Relaxed point defects in Ga2Ti5N3 (R-3m)

Each is one defect in a periodic cell, named by the atoms that it adds and removes. Nearby atoms may have rearranged, and its site needn't be the most stable one. Unless it was free, the lattice is the bulk crystal's, which may come from another functional.

One interstitial He atom (Ga6HeN9Ti15), relaxed in r2SCAN with the lattice free:
31
Lattice="0 5.2052 0.0005 -4.5052 -7.8077 -0.0008 0 -1.7334 15.8648" pbc="T T T"
Ti -4.502 -7.804 0.051
Ti -2.995 -0.002 0.052
Ti -1.488 2.607 0.052
N -4.498 -6.071 1.286
N -2.995 -3.468 1.288
N -1.493 -0.865 1.286
Ti -4.498 -4.333 2.418
Ti -2.995 -1.727 2.418
Ti -1.492 0.872 2.419
Ga -4.495 -7.805 4.575
Ga -2.995 -5.201 4.578
Ga -1.496 -2.6 4.576
Ti -4.498 -4.333 6.74
Ti -2.995 -1.732 6.744
Ti -1.492 0.872 6.741
N -4.487 -6.064 7.883
N -2.995 -3.48 7.883
N -1.503 -0.859 7.883
Ti -4.498 -7.807 9.04
Ti -1.492 -2.602 9.04
Ti -2.995 -5.202 9.07
Ga -2.995 -2.456 11.285
Ga -0.618 -1.371 11.286
Ga -0.867 1.231 11.287
He -2.995 -5.203 11.61
Ti -4.498 -7.808 13.527
Ti -2.995 -5.208 13.522
Ti -1.493 -2.603 13.527
N -4.481 -6.06 14.68
N -2.995 -3.485 14.68
N -1.509 -0.855 14.681
